Relaxed structures from a DFT study of these cases:
- MoOCl4 adsorbed on a full inhibitor layer of acetylacetone (enol) (bound by Hacac → C5H7O2* + ½ H2; 3.4 per nm²) on bare TiN(100)
- the reaction MoOCl4 → MoOCl3* + Cl* at a full inhibitor layer of acetylacetone (enol) (bound by Hacac → C5H7O2* + ½ H2; 3.4 per nm²) on bare TiN(100)
- the reaction [C5H7O2]* + MoOCl4 → Cl* + [C5H7O2]MoOCl3* at a full inhibitor layer of acetylacetone (enol) (bound by Hacac → C5H7O2* + ½ H2; 3.4 per nm²) on bare TiN(100)
- MoOCl4 adsorbed on a full inhibitor layer of acetylacetone (enol) (bound by Hacac → C5H7O2* + ½ H2; 3.4 per nm²), less one molecule per cell, on bare TiN(100)
- the reaction MoOCl4 → MoOCl3* + Cl* at a full inhibitor layer of acetylacetone (enol) (bound by Hacac → C5H7O2* + ½ H2; 3.4 per nm²), less one molecule per cell, on bare TiN(100)

They can include metastable forms and reference structures, such as a clean host or a free molecule. Learned potentials proposed many of the starting structures, and made any amorphous part.

A slab (C30Cl4H42MoN80O13Ti80), relaxed in r2SCAN+rVV10 with the first 80 atoms held:
250
Lattice="13.3585 0 0 0 13.3585 0 0 0 27.5" pbc="T T F"
N 0 0 6
N 6.679 0 6
Ti 4.676 0.668 6
Ti 11.355 0.668 6
N 2.672 1.336 6
N 9.351 1.336 6
Ti 0.668 2.004 6
Ti 7.347 2.004 6
N 5.343 2.672 6
N 12.023 2.672 6
Ti 3.34 3.34 6
Ti 10.019 3.34 6
N 1.336 4.008 6
N 8.015 4.008 6
Ti 6.011 4.676 6
Ti 12.691 4.676 6
N 4.008 5.343 6
N 10.687 5.343 6
Ti 2.004 6.011 6
Ti 8.683 6.011 6
N 0 6.679 6
N 6.679 6.679 6
Ti 4.676 7.347 6
Ti 11.355 7.347 6
N 2.672 8.015 6
N 9.351 8.015 6
Ti 0.668 8.683 6
Ti 7.347 8.683 6
N 5.343 9.351 6
N 12.023 9.351 6
Ti 3.34 10.019 6
Ti 10.019 10.019 6
N 1.336 10.687 6
N 8.015 10.687 6
Ti 6.011 11.355 6
Ti 12.691 11.355 6
N 4.008 12.023 6
N 10.687 12.023 6
Ti 2.004 12.691 6
Ti 8.683 12.691 6
Ti 0 0 8.112
Ti 6.679 0 8.112
N 4.676 0.668 8.112
N 11.355 0.668 8.112
Ti 2.672 1.336 8.112
Ti 9.351 1.336 8.112
N 0.668 2.004 8.112
N 7.347 2.004 8.112
Ti 5.343 2.672 8.112
Ti 12.023 2.672 8.112
N 3.34 3.34 8.112
N 10.019 3.34 8.112
Ti 1.336 4.008 8.112
Ti 8.015 4.008 8.112
N 6.011 4.676 8.112
N 12.691 4.676 8.112
Ti 4.008 5.343 8.112
Ti 10.687 5.343 8.112
N 2.004 6.011 8.112
N 8.683 6.011 8.112
Ti 0 6.679 8.112
Ti 6.679 6.679 8.112
N 4.676 7.347 8.112
N 11.355 7.347 8.112
Ti 2.672 8.015 8.112
Ti 9.351 8.015 8.112
N 0.668 8.683 8.112
N 7.347 8.683 8.112
Ti 5.343 9.351 8.112
Ti 12.023 9.351 8.112
N 3.34 10.019 8.112
N 10.019 10.019 8.112
Ti 1.336 10.687 8.112
Ti 8.015 10.687 8.112
N 6.011 11.355 8.112
N 12.691 11.355 8.112
Ti 4.008 12.023 8.112
Ti 10.687 12.023 8.112
N 2.004 12.691 8.112
N 8.683 12.691 8.112
N 6.679 0.001 10.237
Ti 11.34 0.646 10.229
Ti 4.641 0.651 10.213
Ti 0.693 1.986 10.23
Ti 7.376 2.008 10.225
N 5.341 2.671 10.235
N 12.021 2.67 10.242
Ti 3.303 3.341 10.223
Ti 9.984 3.337 10.225
Ti 6.048 4.686 10.215
Ti 12.728 4.685 10.217
N 4.008 5.34 10.238
N 10.688 5.339 10.24
Ti 1.979 6.019 10.22
Ti 8.661 6.019 10.224
Ti 4.672 7.352 10.225
Ti 11.349 7.351 10.228
Ti 0.692 8.673 10.225
Ti 7.375 8.668 10.223
N 5.342 9.351 10.239
N 12.023 9.358 10.245
Ti 3.309 10.039 10.224
Ti 9.994 10.04 10.229
Ti 6.022 11.346 10.23
Ti 12.706 11.372 10.244
Ti 2.003 12.681 10.237
Ti 8.705 12.68 10.222
N -0.001 0.003 10.261
N 2.672 1.331 10.262
N 9.355 1.332 10.258
N 1.333 4.006 10.269
N 8.014 4.01 10.267
N 6.672 6.685 10.259
N 13.35 6.686 10.256
N 2.678 8.016 10.256
N 9.358 8.017 10.262
N 1.328 10.686 10.277
N 8.011 10.685 10.266
N 4.011 12.017 10.262
N 10.697 12.017 10.273
Ti 5.351 2.672 12.201
Ti 12.023 2.669 12.212
Ti 4.007 5.344 12.212
Ti 10.687 5.349 12.216
Ti 5.342 9.35 12.218
Ti 12.022 9.352 12.222
Ti 6.678 13.348 12.214
N 4.708 0.673 12.294
N 11.362 0.679 12.288
N 0.667 2.024 12.295
N 7.326 1.994 12.347
N 3.352 3.352 12.341
N 10.03 3.35 12.338
N 5.983 4.669 12.319
N 12.663 4.67 12.32
N 2.011 5.998 12.29
N 8.695 6.008 12.298
N 4.677 7.343 12.31
N 11.351 7.348 12.318
N 0.658 8.689 12.294
N 7.335 8.688 12.294
N 3.355 10.009 12.302
N 10.031 10.017 12.302
N 12.693 11.345 12.342
N 6.014 11.355 12.329
N 2.006 12.68 12.288
N 8.662 12.69 12.29
Ti 2.682 1.35 12.395
Ti 9.333 1.353 12.406
Ti 1.322 4.017 12.448
Ti 8.009 4.017 12.432
Ti 0.001 6.68 12.403
Ti 6.679 6.68 12.41
Ti 2.677 8.005 12.404
Ti 9.352 8.015 12.427
Ti 8.009 10.678 12.444
Ti 4.007 12.023 12.41
Ti 10.672 12.031 12.45
Ti 0.008 13.352 12.418
Ti 1.345 10.666 12.487
O 2.982 1.218 14.337
O 9.464 1.221 14.345
O 13.317 6.729 14.344
O 2.693 7.916 14.329
O 1.136 4.088 14.44
O 7.843 4.119 14.399
O 6.629 6.724 14.367
O 9.342 8.023 14.358
O 1.454 10.542 14.443
O 8.039 10.637 14.398
O 4.066 11.989 14.374
O 10.617 12.032 14.396
Cl 0.106 0.217 14.699
H 11.649 2.931 15.059
H 4.935 3.224 15.073
C 3.834 1.416 15.257
C 10.253 1.391 15.335
H 9.996 3.525 15.286
H 3.223 3.455 15.387
C 7.237 4.055 15.519
C 12.98 6.429 15.532
C 4.512 12.394 15.494
H 7.232 1.924 15.594
C 4.081 2.84 15.646
C 10.715 2.781 15.623
C 0.571 4.108 15.584
C 6.349 6.403 15.563
C 2.575 8.008 15.588
C 9.19 8.148 15.614
C 8.306 10.511 15.636
C 10.943 12.398 15.573
C 1.796 10.401 15.664
H 11.777 8.168 15.834
C 4.528 0.378 15.895
H 3.619 6.167 15.913
H 5.117 8.111 15.926
H 5.784 10.743 15.899
H 12.386 10.881 15.852
H 1.211 2.104 15.983
H 10.201 6.293 15.981
H 7.525 12.478 16.009
C 10.765 0.331 16.078
C 6.532 5.121 16.098
C 13.141 5.158 16.088
H 2.083 12.473 16.073
C 2.234 9.195 16.239
C 8.781 9.334 16.234
C 7.349 2.77 16.276
H 1.926 6.151 16.383
C 2.831 6.761 16.381
C 5.871 7.516 16.445
C 12.51 7.571 16.381
C 5.008 11.319 16.406
C 11.574 11.34 16.419
C 0.864 2.977 16.528
H 8.546 6.344 16.545
C 9.458 6.937 16.453
C 8.076 11.696 16.53
H 0.01 8.222 16.567
H 6.717 8.183 16.634
H 4.189 10.622 16.59
H 10.838 10.556 16.612
C 1.7 11.588 16.576
H 8.344 2.694 16.719
H 4.345 2.949 16.697
H 10.97 2.925 16.672
H 5.071 0.621 16.8
H 0.661 11.813 16.805
H 9.024 12.127 16.854
H 11.264 0.567 17.008
H 6.638 2.708 17.096
H 13.349 2.722 17.128
H 6.179 4.963 17.109
H 12.772 5.022 17.098
H 1.642 3.298 17.229
H 12.099 7.244 17.332
H 2.324 9.192 17.318
H 8.823 9.342 17.318
H 3.09 6.978 17.416
H 5.485 7.161 17.397
H 7.551 11.405 17.438
H 5.378 11.706 17.352
H 11.938 11.73 17.368
H 9.774 7.193 17.463
H 2.234 11.416 17.51
Cl 9.514 4.32 18.747
O 11.756 2.113 18.959
Cl 8.629 1.052 19.12
Mo 10.35 2.436 19.804
Cl 10.312 2.931 22.029

A slab (C30H42N80O12Ti80), relaxed in r2SCAN+rVV10 with the first 80 atoms held:
244
Lattice="13.3585 0 0 0 13.3585 0 0 0 25" pbc="T T F"
N 0 0 6
N 6.679 0 6
Ti 4.676 0.668 6
Ti 11.355 0.668 6
N 2.672 1.336 6
N 9.351 1.336 6
Ti 0.668 2.004 6
Ti 7.347 2.004 6
N 5.343 2.672 6
N 12.023 2.672 6
Ti 3.34 3.34 6
Ti 10.019 3.34 6
N 1.336 4.008 6
N 8.015 4.008 6
Ti 6.011 4.676 6
Ti 12.691 4.676 6
N 4.008 5.343 6
N 10.687 5.343 6
Ti 2.004 6.011 6
Ti 8.683 6.011 6
N 0 6.679 6
N 6.679 6.679 6
Ti 4.676 7.347 6
Ti 11.355 7.347 6
N 2.672 8.015 6
N 9.351 8.015 6
Ti 0.668 8.683 6
Ti 7.347 8.683 6
N 5.343 9.351 6
N 12.023 9.351 6
Ti 3.34 10.019 6
Ti 10.019 10.019 6
N 1.336 10.687 6
N 8.015 10.687 6
Ti 6.011 11.355 6
Ti 12.691 11.355 6
N 4.008 12.023 6
N 10.687 12.023 6
Ti 2.004 12.691 6
Ti 8.683 12.691 6
Ti 0 0 8.112
Ti 6.679 0 8.112
N 4.676 0.668 8.112
N 11.355 0.668 8.112
Ti 2.672 1.336 8.112
Ti 9.351 1.336 8.112
N 0.668 2.004 8.112
N 7.347 2.004 8.112
Ti 5.343 2.672 8.112
Ti 12.023 2.672 8.112
N 3.34 3.34 8.112
N 10.019 3.34 8.112
Ti 1.336 4.008 8.112
Ti 8.015 4.008 8.112
N 6.011 4.676 8.112
N 12.691 4.676 8.112
Ti 4.008 5.343 8.112
Ti 10.687 5.343 8.112
N 2.004 6.011 8.112
N 8.683 6.011 8.112
Ti 0 6.679 8.112
Ti 6.679 6.679 8.112
N 4.676 7.347 8.112
N 11.355 7.347 8.112
Ti 2.672 8.015 8.112
Ti 9.351 8.015 8.112
N 0.668 8.683 8.112
N 7.347 8.683 8.112
Ti 5.343 9.351 8.112
Ti 12.023 9.351 8.112
N 3.34 10.019 8.112
N 10.019 10.019 8.112
Ti 1.336 10.687 8.112
Ti 8.015 10.687 8.112
N 6.011 11.355 8.112
N 12.691 11.355 8.112
Ti 4.008 12.023 8.112
Ti 10.687 12.023 8.112
N 2.004 12.691 8.112
N 8.683 12.691 8.112
N 0 0.003 10.24
N 6.679 0.003 10.238
Ti 4.642 0.658 10.216
Ti 11.321 0.658 10.216
Ti 0.699 2.008 10.231
Ti 7.379 2.008 10.231
N 5.344 2.672 10.236
N 12.023 2.672 10.236
Ti 3.307 3.34 10.229
Ti 9.986 3.339 10.229
Ti 6.047 4.686 10.221
Ti 12.727 4.685 10.22
N 4.009 5.342 10.242
N 10.688 5.341 10.241
Ti 1.981 6.019 10.229
Ti 8.66 6.019 10.228
Ti 4.669 7.353 10.234
Ti 11.349 7.352 10.231
Ti 0.694 8.665 10.223
Ti 7.373 8.666 10.224
N 5.342 9.351 10.242
N 12.022 9.351 10.24
Ti 3.312 10.034 10.225
Ti 9.991 10.034 10.223
Ti 6.015 11.349 10.231
Ti 12.694 11.35 10.23
Ti 2.027 12.681 10.225
Ti 8.706 12.68 10.224
N 2.673 1.333 10.259
N 9.352 1.333 10.26
N 1.335 4.011 10.269
N 8.015 4.01 10.269
N 6.671 6.685 10.26
N 13.351 6.684 10.259
N 2.677 8.016 10.264
N 9.356 8.015 10.262
N 1.329 10.687 10.261
N 8.008 10.686 10.261
N 4.015 12.017 10.26
N 10.695 12.016 10.257
Ti 5.35 2.67 12.206
Ti 12.028 2.67 12.207
Ti 4.007 5.352 12.218
Ti 10.686 5.352 12.217
Ti 5.342 9.352 12.222
Ti 12.021 9.351 12.219
Ti 0.003 13.351 12.219
Ti 6.684 13.35 12.216
N 4.704 0.673 12.306
N 11.382 0.672 12.306
N 3.355 3.347 12.342
N 10.034 3.345 12.343
N 5.987 4.669 12.325
N 12.665 4.669 12.324
N 2.017 6.008 12.308
N 8.696 6.007 12.307
N 4.67 7.349 12.328
N 11.351 7.348 12.324
N 0.653 8.691 12.295
N 7.333 8.691 12.298
N 3.351 10.017 12.298
N 10.031 10.015 12.292
N 6.016 11.357 12.326
N 12.693 11.357 12.324
N 1.99 12.695 12.307
N 8.669 12.694 12.302
Ti 2.667 1.343 12.389
Ti 9.346 1.341 12.392
N 0.651 1.992 12.361
N 7.331 1.991 12.362
Ti 1.332 4.012 12.429
Ti 8.013 4.012 12.428
Ti 0.002 6.676 12.406
Ti 6.683 6.677 12.408
Ti 2.669 8.023 12.43
Ti 9.35 8.021 12.427
Ti 1.325 10.684 12.42
Ti 8.009 10.682 12.422
Ti 4.003 12.031 12.4
Ti 10.68 12.029 12.395
O 2.935 1.178 14.375
O 9.616 1.158 14.375
O 1.192 4.094 14.419
O 7.878 4.094 14.419
O 6.64 6.702 14.37
O 13.317 6.702 14.366
O 2.649 8.06 14.386
O 9.345 8.054 14.376
O 1.368 10.656 14.368
O 8.068 10.661 14.372
O 10.779 11.927 14.389
O 4.118 11.952 14.397
H 11.747 3.141 14.882
H 5.057 3.169 14.876
C 3.874 1.414 15.202
C 10.559 1.386 15.197
H 3.363 3.496 15.22
H 10.053 3.47 15.229
C 10.889 2.823 15.49
C 4.199 2.853 15.486
C 4.587 12.401 15.488
C 11.256 12.368 15.478
C 0.647 4.078 15.57
C 7.327 4.073 15.566
C 6.421 6.416 15.583
C 13.106 6.423 15.582
C 9.254 8.237 15.629
C 2.576 8.267 15.636
C 1.769 10.649 15.574
C 8.395 10.606 15.597
H 0.597 1.948 15.711
H 7.305 1.942 15.697
H 2.09 12.738 15.672
C 4.601 0.402 15.844
C 11.289 0.37 15.831
H 5.208 8.139 15.94
H 11.889 8.144 15.938
H 5.85 10.739 15.926
H 12.505 10.698 15.936
H 7.474 12.506 15.943
H 10.3 6.413 16.033
C 6.642 5.148 16.147
H 3.589 6.428 16.062
C 13.326 5.158 16.151
C 2.25 9.502 16.222
C 8.882 9.45 16.229
C 1.668 11.957 16.306
C 0.799 2.804 16.359
C 7.48 2.798 16.353
C 12.665 7.569 16.447
C 11.754 11.32 16.429
C 5.118 11.369 16.436
C 8.227 11.866 16.402
H 9.159 12.435 16.407
H 4.504 3.012 16.521
H 11.195 2.973 16.526
C 9.545 7.047 16.5
C 2.851 7.085 16.525
C 5.972 7.553 16.454
H 0.625 12.225 16.463
H 8.642 6.44 16.6
H 1.937 6.498 16.64
H 0.156 8.245 16.582
H 6.824 8.221 16.61
H 11.893 0.648 16.687
H 5.202 0.685 16.7
H 1.832 2.697 16.699
H 8.507 2.705 16.716
H 4.291 10.712 16.712
H 10.915 10.659 16.66
H 0.146 2.779 17.23
H 6.809 2.76 17.21
H 6.319 5.015 17.173
H 13.008 5.029 17.179
H 8.967 9.495 17.309
H 2.382 9.573 17.296
H 5.554 11.804 17.332
H 2.178 11.941 17.269
H 5.602 7.219 17.421
H 12.312 7.246 17.425
H 7.962 11.653 17.438
H 12.152 11.734 17.354
H 9.868 7.339 17.499
H 3.187 7.388 17.516

A slab (C30Cl4H42MoN80O13Ti80, net moment 1.7 μB), relaxed in r2SCAN+rVV10 with the first 80 atoms held:
250
Lattice="13.3585 0 0 0 13.3585 0 0 0 27.5" pbc="T T F"
N 0 0 6
N 6.679 0 6
Ti 4.676 0.668 6
Ti 11.355 0.668 6
N 2.672 1.336 6
N 9.351 1.336 6
Ti 0.668 2.004 6
Ti 7.347 2.004 6
N 5.343 2.672 6
N 12.023 2.672 6
Ti 3.34 3.34 6
Ti 10.019 3.34 6
N 1.336 4.008 6
N 8.015 4.008 6
Ti 6.011 4.676 6
Ti 12.691 4.676 6
N 4.008 5.343 6
N 10.687 5.343 6
Ti 2.004 6.011 6
Ti 8.683 6.011 6
N 0 6.679 6
N 6.679 6.679 6
Ti 4.676 7.347 6
Ti 11.355 7.347 6
N 2.672 8.015 6
N 9.351 8.015 6
Ti 0.668 8.683 6
Ti 7.347 8.683 6
N 5.343 9.351 6
N 12.023 9.351 6
Ti 3.34 10.019 6
Ti 10.019 10.019 6
N 1.336 10.687 6
N 8.015 10.687 6
Ti 6.011 11.355 6
Ti 12.691 11.355 6
N 4.008 12.023 6
N 10.687 12.023 6
Ti 2.004 12.691 6
Ti 8.683 12.691 6
Ti 0 0 8.112
Ti 6.679 0 8.112
N 4.676 0.668 8.112
N 11.355 0.668 8.112
Ti 2.672 1.336 8.112
Ti 9.351 1.336 8.112
N 0.668 2.004 8.112
N 7.347 2.004 8.112
Ti 5.343 2.672 8.112
Ti 12.023 2.672 8.112
N 3.34 3.34 8.112
N 10.019 3.34 8.112
Ti 1.336 4.008 8.112
Ti 8.015 4.008 8.112
N 6.011 4.676 8.112
N 12.691 4.676 8.112
Ti 4.008 5.343 8.112
Ti 10.687 5.343 8.112
N 2.004 6.011 8.112
N 8.683 6.011 8.112
Ti 0 6.679 8.112
Ti 6.679 6.679 8.112
N 4.676 7.347 8.112
N 11.355 7.347 8.112
Ti 2.672 8.015 8.112
Ti 9.351 8.015 8.112
N 0.668 8.683 8.112
N 7.347 8.683 8.112
Ti 5.343 9.351 8.112
Ti 12.023 9.351 8.112
N 3.34 10.019 8.112
N 10.019 10.019 8.112
Ti 1.336 10.687 8.112
Ti 8.015 10.687 8.112
N 6.011 11.355 8.112
N 12.691 11.355 8.112
Ti 4.008 12.023 8.112
Ti 10.687 12.023 8.112
N 2.004 12.691 8.112
N 8.683 12.691 8.112
N 6.679 0.001 10.237
Ti 11.34 0.646 10.228
Ti 4.641 0.651 10.213
Ti 0.693 1.986 10.23
Ti 7.376 2.008 10.224
N 5.341 2.671 10.235
N 12.022 2.671 10.242
Ti 3.303 3.342 10.223
Ti 9.984 3.337 10.224
Ti 6.049 4.686 10.215
Ti 12.728 4.685 10.217
N 4.008 5.34 10.238
N 10.688 5.339 10.24
Ti 1.979 6.019 10.22
Ti 8.661 6.019 10.224
Ti 4.672 7.352 10.225
Ti 11.348 7.351 10.228
Ti 0.692 8.672 10.225
Ti 7.375 8.668 10.223
N 5.342 9.351 10.239
N 12.023 9.358 10.245
Ti 3.309 10.039 10.224
Ti 9.994 10.04 10.228
Ti 6.022 11.346 10.229
Ti 12.706 11.372 10.244
Ti 2.003 12.681 10.237
Ti 8.705 12.68 10.221
N 0 0.003 10.261
N 2.672 1.331 10.262
N 9.355 1.332 10.258
N 1.333 4.006 10.27
N 8.014 4.011 10.267
N 6.672 6.685 10.259
N 13.35 6.686 10.257
N 2.678 8.016 10.256
N 9.358 8.017 10.262
N 1.329 10.686 10.278
N 8.011 10.685 10.266
N 4.011 12.017 10.262
N 10.697 12.017 10.273
Ti 5.351 2.672 12.201
Ti 12.023 2.669 12.212
Ti 4.007 5.344 12.212
Ti 10.687 5.349 12.216
Ti 5.342 9.35 12.218
Ti 12.022 9.352 12.221
Ti 6.679 13.348 12.214
N 4.708 0.673 12.294
N 11.363 0.679 12.287
N 0.667 2.025 12.294
N 7.326 1.994 12.346
N 3.352 3.352 12.341
N 10.03 3.35 12.337
N 5.983 4.669 12.318
N 12.663 4.67 12.32
N 2.011 5.998 12.29
N 8.695 6.008 12.299
N 4.677 7.344 12.31
N 11.351 7.348 12.318
N 0.658 8.689 12.293
N 7.334 8.688 12.294
N 3.355 10.01 12.301
N 10.031 10.017 12.301
N 12.694 11.345 12.341
N 6.014 11.355 12.328
N 2.006 12.68 12.287
N 8.662 12.69 12.289
Ti 2.683 1.351 12.396
Ti 9.333 1.353 12.407
Ti 8.009 4.017 12.433
Ti 0.001 6.681 12.404
Ti 6.678 6.68 12.411
Ti 2.677 8.005 12.405
Ti 9.352 8.015 12.427
Ti 8.008 10.678 12.444
Ti 4.007 12.023 12.411
Ti 0.008 13.352 12.418
Ti 1.322 4.017 12.45
Ti 1.345 10.665 12.488
Ti 10.672 12.032 12.451
O 2.984 1.219 14.336
O 9.463 1.221 14.343
O 13.318 6.727 14.344
O 2.693 7.918 14.328
O 1.134 4.086 14.44
O 7.843 4.117 14.399
O 6.63 6.722 14.367
O 9.34 8.03 14.356
O 1.454 10.542 14.443
O 8.037 10.64 14.396
O 4.067 11.99 14.373
O 10.617 12.033 14.394
Cl 0.109 0.216 14.697
H 11.651 2.935 15.048
H 4.934 3.224 15.075
C 3.834 1.416 15.258
C 10.258 1.394 15.33
H 9.997 3.528 15.277
H 3.222 3.454 15.392
C 7.24 4.054 15.522
C 12.982 6.428 15.533
C 4.512 12.393 15.495
H 7.225 1.923 15.596
C 4.081 2.84 15.649
C 10.718 2.785 15.614
C 0.571 4.106 15.586
C 6.351 6.401 15.565
C 2.576 8.008 15.588
C 9.191 8.156 15.613
C 8.305 10.518 15.634
C 10.944 12.401 15.572
C 1.797 10.401 15.665
H 11.779 8.167 15.834
C 4.529 0.378 15.895
H 3.622 6.169 15.913
H 5.121 8.109 15.928
H 5.784 10.743 15.9
H 12.385 10.882 15.854
H 1.211 2.103 15.986
H 10.201 6.301 15.981
H 7.52 12.484 16.005
C 10.771 0.336 16.073
C 6.535 5.12 16.1
C 13.142 5.158 16.09
H 2.084 12.473 16.075
C 2.234 9.195 16.239
C 8.78 9.341 16.233
C 7.35 2.767 16.277
H 1.929 6.15 16.379
C 2.834 6.761 16.38
C 5.875 7.514 16.446
C 12.512 7.57 16.381
C 5.007 11.319 16.407
C 11.574 11.344 16.42
C 0.862 2.976 16.53
H 8.546 6.353 16.543
C 9.458 6.946 16.452
C 8.075 11.704 16.525
H 0.012 8.222 16.566
H 6.721 8.181 16.635
H 4.189 10.622 16.59
H 10.836 10.561 16.614
C 1.7 11.588 16.577
H 8.347 2.686 16.713
H 4.346 2.947 16.7
H 10.979 2.932 16.66
H 5.07 0.619 16.801
H 0.66 11.813 16.805
H 9.022 12.137 16.847
H 11.271 0.573 17.003
H 6.644 2.708 17.102
H 13.347 2.719 17.131
H 6.185 4.963 17.112
H 12.775 5.023 17.1
H 1.638 3.298 17.234
H 12.103 7.245 17.333
H 2.324 9.192 17.318
H 8.823 9.35 17.316
H 3.09 6.978 17.416
H 5.489 7.16 17.399
H 7.555 11.414 17.438
H 5.377 11.706 17.352
H 11.937 11.736 17.368
H 9.771 7.202 17.462
H 2.23 11.415 17.512
Cl 9.423 4.395 18.749
O 11.765 2.046 18.923
Cl 8.619 0.936 19.104
Mo 10.298 2.441 19.658
Cl 10.357 2.814 21.919
